Computed properties of TaNi6Cd (P4/mmm)

TaNi6Cd was modelled from TaNi6In (P4/mmm; itself a constructed crystal) by replacing In by Cd.

Our DFT code relaxed the cell in r2SCAN, with our DFT code's soft PAW datasets, plane waves to 500 eV, Gaussian smearing of 0.1 eV. A copy was also relaxed with PBEsol (our DFT code).

Computing times, on virtual CPUs of a shared AMD EPYC server
Method | k-points | One run
r2SCAN (our DFT code) | 11×11×6 | 75 s on 1 CPU
PBEsol (our DFT code) | 11×11×6 | 49 s on 1 CPU
MS0 (VASP) | 11×11×6 | not given
LAK (VASP) | 11×11×6 | not given
HSE06 (our DFT code) | 9×9×5 | 31 s on 8 CPUs
HISS+SOC (our DFT code) | 9×9×5 | 2.1 min on 16 CPUs
One run is the wall time to compute the 8-atom cell from scratch, at fixed geometry with those k-points, plus any analysis of its bands, orbitals and charges, which differs between methods.

The properties listed below are for a state with no moment on Ni. The resistivity is only the part that phonons cause in a perfect, ordered crystal, by the Boltzmann equation with harmonic phonons and no thermal expansion. In tests, half of 74 compounds measured 1.1 to 2 times r2SCAN's value, or 1.2 to 2.1 times PBEsol's, in part from their defects. A quarter measured more, carbides often several times as much, and a few about a third less than was computed. Spin-orbit coupling is left out, and can matter with Ta: in tests with Ta, W, Re, Ir and Pt, leaving it out put the resistivity 4 to 36% low. The mean over directions is the inverse of the mean conductivity, and is near a polycrystal's value.

data_TaNi6Cd
_symmetry_space_group_name_H-M 'P4/mmm'
_symmetry_Int_Tables_number 123
_cell_length_a 3.66
_cell_length_b 3.66
_cell_length_c 7.289
_cell_angle_alpha 90
_cell_angle_beta 90
_cell_angle_gamma 90
loop_
_atom_site_label
_atom_site_fract_x
_atom_site_fract_y
_atom_site_fract_z
Ni1 0.5 0.5 0
Ni2 0.5 0.5 0.5
Ni3 0 0.5 0.2409
Cd1 0 0 0.5
Ta1 0 0 0

Method | Formation energy (eV/atom) | Volume per atom (Å³) | Resistivity from phonons at 300 K (mean over directions), in μΩ cm | Bulk modulus (GPa)
r2SCAN | −0.140 | 12.21 | 18.7 | n/a
PBEsol | −0.194 | 12.08 | 17.5 | 205

It has no band gap in r2SCAN, and the states at the Fermi level are mainly Ni d. It has none in HSE06 or HISS+SOC either.

At 0 K, r2SCAN finds no imaginary vibration in a supercell of 256 atoms.